Relaxed surfaces of PdS (P42/m)

Miller indices refer to the conventional cell with roughly a = 6.4 Å, c = 6.6 Å. A slab's termination, or an adsorbate's site, needn't be the most stable one. Unless it was free, the lattice is the bulk crystal's, which may come from another functional.

A (121) slab (32 Pd and 32 S atoms), relaxed in RPBE:
64
Lattice="9.4056 0 0 0.2042 11.4759 0 0 0 24.623" pbc="T T F"
S 5.153 8.278 7.23
S 9.095 2.745 7.436
S 2.628 10.447 7.777
Pd 1.149 0.965 7.897
Pd 3.654 6.744 8.032
S 7.031 5.374 8.155
Pd 7.235 7.758 8.204
Pd 7.054 1.998 8.268
Pd 4.99 10.374 8.29
Pd 9.357 4.919 8.412
S 7.377 10.125 8.38
S 2.301 4.837 8.693
Pd 1.437 8.753 8.853
Pd 3.54 2.881 9.109
S 5.066 1.108 9.174
S 9.193 7.114 9.343
S 0.354 0.62 10.007
S 4.548 6.683 10.12
Pd 6.064 4.878 10.273
S 7.301 2.853 10.392
Pd 8.339 10.447 10.53
Pd 0.215 2.808 10.907
Pd 2.544 5.795 10.9
S 2.395 9.21 10.919
Pd 2.383 0.061 11.032
Pd 4.761 8.856 10.996
S 2.559 2.394 11.159
Pd 5.989 1.105 11.387
S 7.065 8.748 11.539
Pd 8.403 6.767 11.594
S 0.547 4.973 11.845
S 4.596 10.965 12.099
S 5.218 4.445 12.524
S 9.267 10.438 12.778
Pd 1.411 8.643 13.029
S 2.749 6.663 13.085
Pd 3.621 2.83 13.236
S 7.05 1.541 13.465
Pd 7.227 3.873 13.591
Pd 5.053 6.555 13.627
Pd 9.395 1.127 13.716
S 7.419 6.2 13.704
Pd 7.27 9.616 13.723
Pd 1.475 4.964 14.093
S 2.309 1.082 14.231
Pd 3.751 10.532 14.35
S 5.266 8.727 14.503
S 9.255 3.314 14.616
S 0.621 8.296 15.28
S 4.544 2.827 15.449
Pd 6.07 1.054 15.514
Pd 8.377 6.658 15.77
S 7.513 10.573 15.93
S 2.437 5.286 16.243
Pd 0.457 10.491 16.211
Pd 4.824 5.037 16.333
Pd 2.556 1.936 16.356
Pd 2.579 7.653 16.419
S 2.783 10.036 16.468
Pd 6.16 8.667 16.591
Pd 8.461 2.97 16.726
S 7.186 4.963 16.846
S 0.515 1.189 17.187
S 4.661 7.132 17.393

A (121) slab with CO added as an adsorbate (1 C, 1 O, 32 Pd and 32 S atoms), relaxed in RPBE with the first 32 atoms held:
66
Lattice="9.4056 0 0 0.2042 11.4759 0 0 0 24.623" pbc="T T F"
S 5.153 8.278 5.98
S 9.095 2.745 6.186
S 2.628 10.447 6.527
Pd 1.149 0.965 6.647
Pd 3.654 6.744 6.782
S 7.031 5.374 6.905
Pd 7.054 1.998 7.018
Pd 7.235 7.758 6.954
Pd 4.99 10.374 7.04
S 7.377 10.125 7.13
Pd 9.357 4.919 7.162
S 2.301 4.837 7.443
Pd 1.437 8.753 7.603
S 5.066 1.108 7.924
Pd 3.54 2.881 7.859
S 9.193 7.114 8.093
S 0.354 0.62 8.757
S 4.548 6.683 8.87
Pd 6.064 4.878 9.023
S 7.301 2.853 9.142
Pd 8.339 10.447 9.28
Pd 2.544 5.795 9.65
Pd 0.215 2.808 9.657
Pd 4.761 8.856 9.746
S 2.395 9.21 9.669
Pd 2.383 0.061 9.782
S 2.559 2.394 9.909
Pd 5.989 1.105 10.137
Pd 8.403 6.767 10.344
S 7.065 8.748 10.289
S 0.547 4.973 10.595
S 4.596 10.965 10.849
S 5.214 4.441 11.276
S 9.27 10.444 11.527
S 2.749 6.665 11.829
Pd 1.413 8.648 11.777
Pd 3.611 2.824 12
S 7.052 1.539 12.213
Pd 7.224 3.871 12.345
S 7.416 6.199 12.449
Pd 5.05 6.557 12.37
Pd 9.391 1.135 12.472
Pd 7.272 9.617 12.47
Pd 1.479 4.97 12.843
S 2.3 1.11 13.049
Pd 3.75 10.545 13.105
S 5.261 8.734 13.24
S 9.258 3.318 13.371
S 0.625 8.294 14.021
S 4.547 2.813 14.208
Pd 6.078 1.039 14.263
Pd 8.386 6.652 14.512
S 7.523 10.57 14.675
S 2.457 5.313 14.978
Pd 0.463 10.485 14.963
Pd 4.84 5.046 15.063
Pd 2.588 7.663 15.157
S 2.79 10.042 15.221
Pd 2.601 1.868 15.297
Pd 6.167 8.668 15.322
Pd 8.46 2.965 15.472
S 7.197 4.961 15.592
S 0.416 1.135 16.013
S 4.672 7.136 16.127
C 2.97 2.409 17.109
O 3.184 2.687 18.2

A (120) slab (48 Pd and 48 S atoms), relaxed in RPBE with the first 34 atoms held:
96
Lattice="13.4452 0 0 0 14.7093 0 0 0 23.1056" pbc="T T F"
Pd 0 2.942 10.082
Pd 6.723 2.942 10.082
Pd 0 11.823 10.61
Pd 6.723 11.823 10.61
S 1.832 0.226 10.99
S 4.89 0.226 10.99
S 8.555 0.226 10.99
S 11.613 0.226 10.99
S 1.529 8.262 11.327
S 5.194 8.262 11.327
S 8.252 8.262 11.327
S 11.916 8.262 11.327
Pd 3.361 1.999 11.497
Pd 10.084 1.999 11.497
Pd 1.681 5.884 11.553
Pd 5.042 5.884 11.553
Pd 8.403 5.884 11.553
Pd 11.765 5.884 11.553
Pd 3.361 9.768 11.608
Pd 10.084 9.768 11.608
Pd 3.361 13.238 11.553
Pd 10.084 13.238 11.553
S 1.529 3.505 11.779
S 5.194 3.505 11.779
S 8.252 3.505 11.779
S 11.916 3.505 11.779
S 1.832 11.541 12.116
S 4.89 11.541 12.116
S 8.555 11.541 12.116
S 11.613 11.541 12.116
Pd 0 14.654 12.495
Pd 6.723 14.654 12.495
Pd 0 8.826 13.024
Pd 6.723 8.826 13.024
Pd 0 10.987 7.751
S 1.721 9.134 7.922
S 11.724 9.134 7.922
S 4.975 9.07 7.969
S 8.471 9.07 7.969
Pd 0 6.427 8.14
Pd 6.723 6.47 8.142
S 1.58 2.28 8.407
S 5.143 2.253 8.393
S 8.303 2.253 8.393
S 11.865 2.28 8.407
Pd 3.397 7.371 8.456
Pd 10.048 7.371 8.456
Pd 3.423 10.755 8.592
Pd 10.022 10.755 8.592
Pd 1.7 14.708 8.715
Pd 11.745 14.708 8.715
Pd 3.365 3.742 8.764
Pd 10.08 3.742 8.764
S 1.591 12.308 8.819
S 5.209 12.31 8.8
S 8.236 12.31 8.8
S 11.854 12.308 8.819
Pd 4.955 14.657 8.753
Pd 8.49 14.657 8.753
S 1.902 5.657 9.178
S 4.838 5.661 9.187
S 8.607 5.661 9.187
S 11.543 5.657 9.178
Pd 0 8.796 9.598
Pd 6.723 8.843 9.582
Pd 0 2.924 13.524
Pd 6.723 2.972 13.507
S 1.884 6.107 13.919
S 4.82 6.11 13.927
S 8.625 6.11 13.927
S 11.561 6.107 13.919
Pd 3.358 8.026 14.342
Pd 10.088 8.026 14.342
S 1.513 14.166 14.306
S 5.131 14.168 14.287
S 8.314 14.168 14.287
S 11.932 14.166 14.306
Pd 1.767 11.819 14.353
Pd 5.023 11.769 14.39
Pd 8.422 11.769 14.39
Pd 11.678 11.819 14.353
Pd 3.3 1.012 14.513
Pd 10.146 1.012 14.513
Pd 3.326 4.397 14.65
Pd 10.12 4.397 14.65
S 1.58 9.515 14.713
S 5.143 9.487 14.699
S 8.303 9.487 14.699
S 11.865 9.515 14.713
Pd 0 5.297 14.963
Pd 6.723 5.34 14.965
S 1.748 2.698 15.137
S 11.697 2.698 15.137
S 5.001 2.633 15.183
S 8.444 2.633 15.183
Pd 6.723 0.781 15.355

A (120) slab (48 Pd and 48 S atoms), relaxed in RPBE with the first 53 atoms held:
96
Lattice="13.4452 0 0 0 14.7093 0 0 0 23.1056" pbc="T T F"
Pd 0 10.987 6.501
S 1.721 9.134 6.672
S 4.975 9.07 6.719
S 8.471 9.07 6.719
S 11.724 9.134 6.672
Pd 0 6.427 6.89
Pd 6.723 6.47 6.892
S 5.143 2.253 7.143
S 8.303 2.253 7.143
S 1.58 2.28 7.157
S 11.865 2.28 7.157
Pd 3.397 7.371 7.206
Pd 10.048 7.371 7.206
Pd 3.423 10.755 7.342
Pd 10.022 10.755 7.342
Pd 3.365 3.742 7.514
Pd 10.08 3.742 7.514
S 5.209 12.31 7.55
S 8.236 12.31 7.55
Pd 1.7 14.708 7.465
Pd 4.955 14.657 7.503
Pd 8.49 14.657 7.503
Pd 11.745 14.708 7.465
S 1.591 12.308 7.569
S 11.854 12.308 7.569
S 1.902 5.657 7.928
S 4.838 5.661 7.937
S 8.607 5.661 7.937
S 11.543 5.657 7.928
Pd 0 8.796 8.348
Pd 6.723 8.843 8.332
Pd 0 2.942 8.832
Pd 6.723 2.942 8.832
Pd 0 11.823 9.36
Pd 6.723 11.823 9.36
S 1.832 0.226 9.74
S 4.89 0.226 9.74
S 8.555 0.226 9.74
S 11.613 0.226 9.74
S 1.529 8.262 10.077
S 5.194 8.262 10.077
S 8.252 8.262 10.077
S 11.916 8.262 10.077
Pd 3.361 1.999 10.247
Pd 10.084 1.999 10.247
Pd 1.681 5.884 10.303
Pd 5.042 5.884 10.303
Pd 8.403 5.884 10.303
Pd 11.765 5.884 10.303
Pd 3.361 13.238 10.303
Pd 10.084 13.238 10.303
Pd 3.361 9.768 10.358
Pd 10.084 9.768 10.358
S 1.539 3.498 10.515
S 5.177 3.512 10.505
S 8.268 3.512 10.505
S 11.906 3.498 10.515
S 1.849 11.533 10.759
S 4.881 11.534 10.781
S 8.564 11.534 10.781
S 11.596 11.533 10.759
Pd 6.723 14.634 11.195
Pd 0 14.682 11.283
Pd 0 8.884 11.849
Pd 6.723 8.851 11.839
Pd 6.723 2.985 12.229
Pd 0 2.919 12.258
S 1.881 6.116 12.663
S 4.819 6.119 12.673
S 8.626 6.119 12.673
S 11.565 6.116 12.663
Pd 1.816 11.834 13.018
Pd 11.629 11.834 13.018
S 1.537 14.169 13.044
S 5.128 14.174 12.987
S 8.317 14.174 12.987
S 11.909 14.169 13.044
Pd 3.354 8.038 13.086
Pd 10.091 8.038 13.086
Pd 4.996 11.777 13.074
Pd 8.45 11.777 13.074
Pd 3.308 1.027 13.238
Pd 10.138 1.027 13.238
Pd 3.323 4.406 13.392
Pd 10.123 4.406 13.392
S 5.122 9.514 13.46
S 8.324 9.514 13.46
S 1.607 9.557 13.476
S 11.839 9.557 13.476
Pd 0 5.289 13.698
Pd 6.723 5.335 13.703
S 5.011 2.646 13.912
S 8.434 2.646 13.912
S 1.749 2.701 13.873
S 11.696 2.701 13.873
Pd 6.723 0.779 14.057

A (120) slab with CO added as an adsorbate (1 C, 1 O, 48 Pd and 48 S atoms), relaxed in RPBE with the first 53 atoms held:
98
Lattice="13.4452 0 0 0 14.7093 0 0 0 23.1056" pbc="T T F"
Pd 0 10.987 6.501
S 1.721 9.134 6.672
S 4.975 9.07 6.719
S 8.471 9.07 6.719
S 11.724 9.134 6.672
Pd 0 6.427 6.89
Pd 6.723 6.47 6.892
S 5.143 2.253 7.143
S 8.303 2.253 7.143
S 1.58 2.28 7.157
S 11.865 2.28 7.157
Pd 3.397 7.371 7.206
Pd 10.048 7.371 7.206
Pd 3.423 10.755 7.342
Pd 10.022 10.755 7.342
Pd 3.365 3.742 7.514
Pd 10.08 3.742 7.514
S 5.209 12.31 7.55
S 8.236 12.31 7.55
Pd 1.7 14.708 7.465
Pd 4.955 14.657 7.503
Pd 8.49 14.657 7.503
Pd 11.745 14.708 7.465
S 1.591 12.308 7.569
S 11.854 12.308 7.569
S 1.902 5.657 7.928
S 4.838 5.661 7.937
S 8.607 5.661 7.937
S 11.543 5.657 7.928
Pd 0 8.796 8.348
Pd 6.723 8.843 8.332
Pd 0 2.942 8.832
Pd 6.723 2.942 8.832
Pd 0 11.823 9.36
Pd 6.723 11.823 9.36
S 1.832 0.226 9.74
S 4.89 0.226 9.74
S 8.555 0.226 9.74
S 11.613 0.226 9.74
S 1.529 8.262 10.077
S 5.194 8.262 10.077
S 8.252 8.262 10.077
S 11.916 8.262 10.077
Pd 3.361 1.999 10.247
Pd 10.084 1.999 10.247
Pd 1.681 5.884 10.303
Pd 5.042 5.884 10.303
Pd 8.403 5.884 10.303
Pd 11.765 5.884 10.303
Pd 3.361 13.238 10.303
Pd 10.084 13.238 10.303
Pd 3.361 9.768 10.358
Pd 10.084 9.768 10.358
S 1.54 3.497 10.514
S 5.178 3.514 10.505
S 8.269 3.514 10.503
S 11.907 3.497 10.515
S 1.847 11.533 10.757
S 4.878 11.536 10.774
S 11.592 11.533 10.755
S 8.545 11.533 10.86
Pd 6.719 14.629 11.184
Pd 0.005 14.685 11.284
Pd 0.008 8.882 11.847
Pd 6.725 8.854 11.829
Pd 6.725 2.999 12.229
Pd 0.005 2.919 12.258
S 1.894 6.121 12.659
S 4.828 6.124 12.674
S 8.649 6.11 12.667
S 11.588 6.104 12.666
Pd 1.828 11.839 13.016
Pd 11.663 11.834 13.011
S 1.547 14.174 13.04
S 5.133 14.182 12.986
S 8.323 14.215 12.971
Pd 3.36 8.043 13.081
Pd 10.126 8.016 13.092
Pd 4.983 11.785 13.061
S 11.929 14.173 13.053
Pd 3.313 1.037 13.239
Pd 10.158 1.035 13.244
Pd 8.485 11.766 13.246
Pd 3.327 4.411 13.393
Pd 10.141 4.4 13.394
S 5.119 9.527 13.448
S 8.298 9.383 13.512
S 1.614 9.56 13.473
S 11.858 9.555 13.475
Pd 0.026 5.284 13.702
Pd 6.737 5.354 13.706
S 1.752 2.707 13.878
S 5.016 2.653 13.917
S 8.44 2.65 13.913
S 11.714 2.702 13.884
Pd 6.726 0.805 14.046
C 8.596 11.908 15.167
O 8.662 11.974 16.31

A (120) slab with CO added as an adsorbate (1 C, 1 O, 48 Pd and 48 S atoms), relaxed in RPBE with the first 53 atoms held:
98
Lattice="13.4452 0 0 0 14.7093 0 0 0 23.1056" pbc="T T F"
Pd 0 10.987 6.501
S 1.721 9.134 6.672
S 4.975 9.07 6.719
S 8.471 9.07 6.719
S 11.724 9.134 6.672
Pd 0 6.427 6.89
Pd 6.723 6.47 6.892
S 5.143 2.253 7.143
S 8.303 2.253 7.143
S 1.58 2.28 7.157
S 11.865 2.28 7.157
Pd 3.397 7.371 7.206
Pd 10.048 7.371 7.206
Pd 3.423 10.755 7.342
Pd 10.022 10.755 7.342
Pd 3.365 3.742 7.514
Pd 10.08 3.742 7.514
S 5.209 12.31 7.55
S 8.236 12.31 7.55
Pd 1.7 14.708 7.465
Pd 4.955 14.657 7.503
Pd 8.49 14.657 7.503
Pd 11.745 14.708 7.465
S 1.591 12.308 7.569
S 11.854 12.308 7.569
S 1.902 5.657 7.928
S 4.838 5.661 7.937
S 8.607 5.661 7.937
S 11.543 5.657 7.928
Pd 0 8.796 8.348
Pd 6.723 8.843 8.332
Pd 0 2.942 8.832
Pd 6.723 2.942 8.832
Pd 0 11.823 9.36
Pd 6.723 11.823 9.36
S 1.832 0.226 9.74
S 4.89 0.226 9.74
S 8.555 0.226 9.74
S 11.613 0.226 9.74
S 1.529 8.262 10.077
S 5.194 8.262 10.077
S 8.252 8.262 10.077
S 11.916 8.262 10.077
Pd 3.361 1.999 10.247
Pd 10.084 1.999 10.247
Pd 1.681 5.884 10.303
Pd 5.042 5.884 10.303
Pd 8.403 5.884 10.303
Pd 11.765 5.884 10.303
Pd 3.361 13.238 10.303
Pd 10.084 13.238 10.303
Pd 3.361 9.768 10.358
Pd 10.084 9.768 10.358
S 1.536 3.495 10.515
S 5.185 3.52 10.515
S 8.256 3.518 10.519
S 11.902 3.499 10.509
S 1.85 11.532 10.76
S 4.881 11.532 10.784
S 8.564 11.534 10.782
S 11.596 11.531 10.759
Pd 6.721 14.621 11.184
Pd 13.442 14.676 11.278
Pd 6.723 8.84 11.842
Pd 0 8.878 11.849
Pd 13.43 2.908 12.247
Pd 6.715 3.045 12.267
S 8.62 6.126 12.644
S 1.886 6.108 12.651
S 4.826 6.099 12.708
S 11.581 6.1 12.671
Pd 1.804 11.817 13.019
Pd 11.634 11.822 13.018
S 1.522 14.148 13.04
S 5.124 14.164 12.972
S 8.299 14.173 12.987
S 11.902 14.157 13.03
Pd 3.352 8.012 13.08
Pd 10.103 8.025 13.069
Pd 4.997 11.765 13.078
Pd 8.448 11.773 13.074
Pd 3.293 1.007 13.23
Pd 10.128 1.017 13.229
Pd 3.296 4.377 13.364
Pd 10.11 4.406 13.39
S 1.612 9.537 13.472
S 5.117 9.497 13.459
S 8.335 9.508 13.452
S 11.839 9.545 13.477
Pd 0.024 5.271 13.696
S 4.964 2.638 13.895
S 8.45 2.638 13.907
S 1.724 2.681 13.866
S 11.68 2.695 13.864
Pd 6.698 0.794 14.034
Pd 6.843 5.77 14.102
C 5.864 5.645 15.777
O 5.341 5.648 16.8

A (210) slab with CO added as an adsorbate (1 C, 1 O, 48 Pd and 48 S atoms), relaxed in RPBE with the first 51 atoms held:
98
Lattice="13.4452 0 0 0 14.7093 0 0 0 23.1056" pbc="T T F"
S 2.146 7.021 6.031
S 11.299 7.021 6.031
S 4.223 7.079 5.975
S 9.222 7.079 5.975
S 1.679 13.358 6.178
S 11.767 13.358 6.178
S 4.938 13.457 6.248
S 8.507 13.457 6.248
Pd 0 11.627 6.969
Pd 3.312 0.128 7.242
Pd 10.133 0.128 7.242
Pd 3.288 5.246 7.185
Pd 10.157 5.246 7.185
Pd 3.368 12.031 7.337
Pd 10.077 12.031 7.337
Pd 1.718 8.804 7.507
Pd 4.681 8.789 7.478
Pd 8.764 8.789 7.478
Pd 11.727 8.804 7.507
Pd 6.723 14.234 7.643
Pd 0 14.341 7.629
Pd 6.723 2.4 8.121
S 5.109 4.159 8.222
S 8.336 4.159 8.222
Pd 0 2.419 8.257
S 1.591 4.171 8.371
S 11.854 4.171 8.371
S 1.722 10.847 8.595
S 4.921 10.813 8.6
S 8.524 10.813 8.6
S 11.723 10.847 8.595
S 4.971 0.821 8.732
S 8.474 0.821 8.732
Pd 6.723 5.809 8.732
S 1.734 0.854 8.826
S 11.711 0.854 8.826
Pd 0 5.834 8.907
S 5.183 7.462 9.354
S 8.262 7.462 9.354
S 1.524 7.505 9.501
S 11.921 7.505 9.501
Pd 6.723 11.972 9.621
Pd 0 12.014 9.815
Pd 4.788 2.94 10.241
Pd 8.657 2.94 10.241
Pd 3.35 14.204 10.157
Pd 10.095 14.204 10.157
Pd 3.361 10.296 10.303
Pd 10.084 10.296 10.303
Pd 1.935 2.944 10.365
Pd 11.511 2.944 10.365
Pd 10.074 6.382 10.449
Pd 3.373 6.394 10.465
Pd 6.73 8.58 10.846
Pd 13.438 8.634 10.975
S 5.199 13.099 11.109
S 8.243 13.092 11.095
S 11.911 13.133 11.247
S 1.541 13.133 11.25
Pd 6.725 0.058 11.692
S 1.753 5.034 11.835
S 4.977 5.04 11.808
S 11.685 5.017 11.827
S 8.446 5.051 11.793
Pd 0.006 0.075 11.869
S 8.487 9.748 11.95
S 1.792 9.789 11.989
S 4.983 9.758 11.963
S 11.633 9.779 12.005
S 5.138 1.72 12.232
S 8.317 1.718 12.233
Pd 6.726 3.47 12.343
S 1.619 1.723 12.384
S 11.838 1.724 12.383
Pd 0.003 3.479 12.468
Pd 6.727 6.329 12.931
Pd 13.426 6.327 12.925
Pd 2.032 11.81 13.13
Pd 5.042 11.803 13.097
Pd 8.491 11.801 13.065
Pd 11.44 11.805 13.132
Pd 3.329 8.464 13.159
Pd 10.06 8.522 13.231
Pd 3.445 0.64 13.413
Pd 10.022 0.649 13.416
Pd 3.354 5.655 13.401
Pd 10.065 5.675 13.378
S 1.742 7.106 14.305
S 8.479 7.108 14.34
S 11.66 7.108 14.333
S 4.997 7.128 14.374
S 8.9 13.566 14.544
S 2.508 13.525 14.619
S 10.974 13.53 14.617
S 4.583 13.586 14.566
Pd 5.37 9.586 14.662
C 6.163 10.599 16.027
O 6.613 11.162 16.93

A (210) slab with CO added as an adsorbate (1 C, 1 O, 48 Pd and 48 S atoms), relaxed in RPBE with the first 51 atoms held:
98
Lattice="13.4452 0 0 0 14.7093 0 0 0 23.1056" pbc="T T F"
S 2.146 7.021 6.031
S 11.299 7.021 6.031
S 4.223 7.079 5.975
S 9.222 7.079 5.975
S 1.679 13.358 6.178
S 11.767 13.358 6.178
S 4.938 13.457 6.248
S 8.507 13.457 6.248
Pd 0 11.627 6.969
Pd 3.312 0.128 7.242
Pd 10.133 0.128 7.242
Pd 3.288 5.246 7.185
Pd 10.157 5.246 7.185
Pd 3.368 12.031 7.337
Pd 10.077 12.031 7.337
Pd 1.718 8.804 7.507
Pd 4.681 8.789 7.478
Pd 8.764 8.789 7.478
Pd 11.727 8.804 7.507
Pd 6.723 14.234 7.643
Pd 0 14.341 7.629
Pd 6.723 2.4 8.121
S 5.109 4.159 8.222
S 8.336 4.159 8.222
Pd 0 2.419 8.257
S 1.591 4.171 8.371
S 11.854 4.171 8.371
S 1.722 10.847 8.595
S 4.921 10.813 8.6
S 8.524 10.813 8.6
S 11.723 10.847 8.595
S 4.971 0.821 8.732
S 8.474 0.821 8.732
Pd 6.723 5.809 8.732
S 1.734 0.854 8.826
S 11.711 0.854 8.826
Pd 0 5.834 8.907
S 5.183 7.462 9.354
S 8.262 7.462 9.354
S 1.524 7.505 9.501
S 11.921 7.505 9.501
Pd 6.723 11.972 9.621
Pd 0 12.014 9.815
Pd 4.788 2.94 10.241
Pd 8.657 2.94 10.241
Pd 3.35 14.204 10.157
Pd 10.095 14.204 10.157
Pd 3.361 10.296 10.303
Pd 10.084 10.296 10.303
Pd 1.935 2.944 10.365
Pd 11.511 2.944 10.365
Pd 10.072 6.38 10.449
Pd 3.37 6.392 10.463
Pd 6.716 8.549 10.842
Pd 13.444 8.629 10.977
S 5.189 13.06 11.147
S 8.248 13.088 11.1
S 1.547 13.13 11.26
S 11.908 13.13 11.253
Pd 6.718 0.049 11.683
S 4.981 5.06 11.818
S 8.425 5.108 11.824
Pd 0.002 0.074 11.873
S 1.734 5.044 11.86
S 11.657 5.066 11.895
S 8.485 9.744 11.931
S 4.952 9.698 11.957
S 1.807 9.771 11.998
S 11.643 9.78 12.003
S 5.144 1.725 12.223
S 8.305 1.716 12.22
Pd 6.728 3.483 12.331
S 1.611 1.727 12.385
S 11.822 1.716 12.384
Pd 13.424 3.487 12.472
Pd 6.69 6.372 12.957
Pd 13.42 6.352 12.971
Pd 2.099 11.799 13.123
Pd 8.427 11.753 13.09
Pd 11.394 11.799 13.126
Pd 3.331 8.486 13.218
Pd 10.075 8.578 13.262
Pd 5.198 11.713 13.281
Pd 3.457 0.63 13.392
Pd 9.992 0.627 13.407
Pd 3.362 5.688 13.403
Pd 10.02 5.781 13.412
Pd 6.696 9.299 13.914
S 1.752 7.114 14.361
S 4.97 7.181 14.413
S 11.652 7.159 14.377
S 8.368 7.301 14.408
S 2.563 13.5 14.619
S 10.916 13.507 14.617
S 8.843 13.556 14.562
S 4.627 13.653 14.618
C 5.933 10.768 15.019
O 5.916 10.972 16.172

A (210) slab with CO added as an adsorbate (1 C, 1 O, 48 Pd and 48 S atoms), relaxed in RPBE with the first 51 atoms held:
98
Lattice="13.4452 0 0 0 14.7093 0 0 0 23.1056" pbc="T T F"
S 2.146 7.021 6.031
S 11.299 7.021 6.031
S 4.223 7.079 5.975
S 9.222 7.079 5.975
S 1.679 13.358 6.178
S 11.767 13.358 6.178
S 4.938 13.457 6.248
S 8.507 13.457 6.248
Pd 0 11.627 6.969
Pd 3.312 0.128 7.242
Pd 10.133 0.128 7.242
Pd 3.288 5.246 7.185
Pd 10.157 5.246 7.185
Pd 3.368 12.031 7.337
Pd 10.077 12.031 7.337
Pd 1.718 8.804 7.507
Pd 4.681 8.789 7.478
Pd 8.764 8.789 7.478
Pd 11.727 8.804 7.507
Pd 6.723 14.234 7.643
Pd 0 14.341 7.629
Pd 6.723 2.4 8.121
S 5.109 4.159 8.222
S 8.336 4.159 8.222
Pd 0 2.419 8.257
S 1.591 4.171 8.371
S 11.854 4.171 8.371
S 1.722 10.847 8.595
S 4.921 10.813 8.6
S 8.524 10.813 8.6
S 11.723 10.847 8.595
S 4.971 0.821 8.732
S 8.474 0.821 8.732
Pd 6.723 5.809 8.732
S 1.734 0.854 8.826
S 11.711 0.854 8.826
Pd 0 5.834 8.907
S 5.183 7.462 9.354
S 8.262 7.462 9.354
S 1.524 7.505 9.501
S 11.921 7.505 9.501
Pd 6.723 11.972 9.621
Pd 0 12.014 9.815
Pd 4.788 2.94 10.241
Pd 8.657 2.94 10.241
Pd 3.35 14.204 10.157
Pd 10.095 14.204 10.157
Pd 3.361 10.296 10.303
Pd 10.084 10.296 10.303
Pd 1.935 2.944 10.365
Pd 11.511 2.944 10.365
Pd 3.373 6.386 10.457
Pd 10.073 6.386 10.457
Pd 6.723 8.545 10.839
Pd 0 8.625 10.979
S 5.189 13.073 11.12
S 8.256 13.073 11.12
S 1.545 13.126 11.262
S 11.9 13.126 11.262
Pd 6.723 0.049 11.672
S 5.002 5.094 11.828
S 8.443 5.094 11.828
Pd 0 0.07 11.879
S 1.759 5.063 11.889
S 11.686 5.063 11.889
S 4.964 9.724 11.939
S 8.481 9.724 11.939
S 1.81 9.77 11.997
S 11.635 9.77 11.997
S 5.145 1.723 12.218
S 8.301 1.723 12.218
Pd 6.723 3.487 12.329
S 1.621 1.717 12.384
S 11.825 1.717 12.384
Pd 0 3.484 12.473
Pd 0 6.36 12.979
Pd 6.723 6.378 12.966
Pd 2.116 11.788 13.119
Pd 11.329 11.788 13.119
Pd 3.357 8.542 13.246
Pd 10.088 8.542 13.246
Pd 5.201 11.715 13.209
Pd 8.245 11.715 13.209
Pd 3.467 0.621 13.399
Pd 9.978 0.621 13.399
Pd 3.396 5.751 13.414
Pd 10.049 5.751 13.414
Pd 6.723 9.245 13.94
S 1.774 7.149 14.375
S 11.671 7.149 14.375
S 5.034 7.263 14.425
S 8.412 7.263 14.425
S 2.587 13.485 14.613
S 10.858 13.485 14.613
S 4.648 13.615 14.6
S 8.797 13.615 14.6
C 6.723 11.003 14.857
O 6.723 11.34 15.984

A (210) slab (48 Pd and 48 S atoms), relaxed in RPBE with the first 51 atoms held:
96
Lattice="13.4452 0 0 0 14.7093 0 0 0 23.1056" pbc="T T F"
S 2.146 7.021 6.031
S 11.299 7.021 6.031
S 4.223 7.079 5.975
S 9.222 7.079 5.975
S 1.679 13.358 6.178
S 11.767 13.358 6.178
S 4.938 13.457 6.248
S 8.507 13.457 6.248
Pd 0 11.627 6.969
Pd 3.312 0.128 7.242
Pd 10.133 0.128 7.242
Pd 3.288 5.246 7.185
Pd 10.157 5.246 7.185
Pd 3.368 12.031 7.337
Pd 10.077 12.031 7.337
Pd 1.718 8.804 7.507
Pd 4.681 8.789 7.478
Pd 8.764 8.789 7.478
Pd 11.727 8.804 7.507
Pd 6.723 14.234 7.643
Pd 0 14.341 7.629
Pd 6.723 2.4 8.121
S 5.109 4.159 8.222
S 8.336 4.159 8.222
Pd 0 2.419 8.257
S 1.591 4.171 8.371
S 11.854 4.171 8.371
S 1.722 10.847 8.595
S 4.921 10.813 8.6
S 8.524 10.813 8.6
S 11.723 10.847 8.595
S 4.971 0.821 8.732
S 8.474 0.821 8.732
Pd 6.723 5.809 8.732
S 1.734 0.854 8.826
S 11.711 0.854 8.826
Pd 0 5.834 8.907
S 5.183 7.462 9.354
S 8.262 7.462 9.354
S 1.524 7.505 9.501
S 11.921 7.505 9.501
Pd 6.723 11.972 9.621
Pd 0 12.014 9.815
Pd 4.788 2.94 10.241
Pd 8.657 2.94 10.241
Pd 3.35 14.204 10.157
Pd 10.095 14.204 10.157
Pd 3.361 10.296 10.303
Pd 10.084 10.296 10.303
Pd 1.935 2.944 10.365
Pd 11.511 2.944 10.365
Pd 3.373 6.391 10.451
Pd 10.073 6.389 10.45
Pd 6.723 8.576 10.793
Pd 0.001 8.622 10.984
S 5.199 13.089 11.104
S 8.246 13.089 11.105
S 1.539 13.131 11.251
S 11.906 13.131 11.251
Pd 6.722 0.053 11.697
S 4.989 5.036 11.781
S 8.458 5.035 11.781
Pd 0 0.074 11.873
S 1.752 5.063 11.876
S 11.694 5.064 11.877
S 5.001 9.748 12.007
S 8.447 9.747 12.012
S 1.803 9.781 12.006
S 11.644 9.782 12.004
S 5.131 1.717 12.234
S 8.314 1.716 12.235
Pd 6.723 3.467 12.347
S 1.614 1.725 12.384
S 11.832 1.725 12.384
Pd 0 3.485 12.488
Pd 6.724 6.257 12.978
Pd 0 6.361 12.965
Pd 2.04 11.805 13.127
Pd 5.003 11.791 13.097
Pd 8.442 11.791 13.099
Pd 11.406 11.804 13.127
Pd 3.358 8.564 13.268
Pd 10.093 8.565 13.27
Pd 3.436 0.641 13.422
Pd 10.01 0.639 13.421
Pd 3.412 5.756 13.37
Pd 10.035 5.756 13.37
Pd 6.725 8.971 13.645
S 1.786 7.139 14.357
S 11.661 7.136 14.362
S 5.046 7.238 14.428
S 8.404 7.242 14.43
S 2.505 13.516 14.629
S 10.942 13.515 14.628
S 4.581 13.574 14.575
S 8.866 13.574 14.575
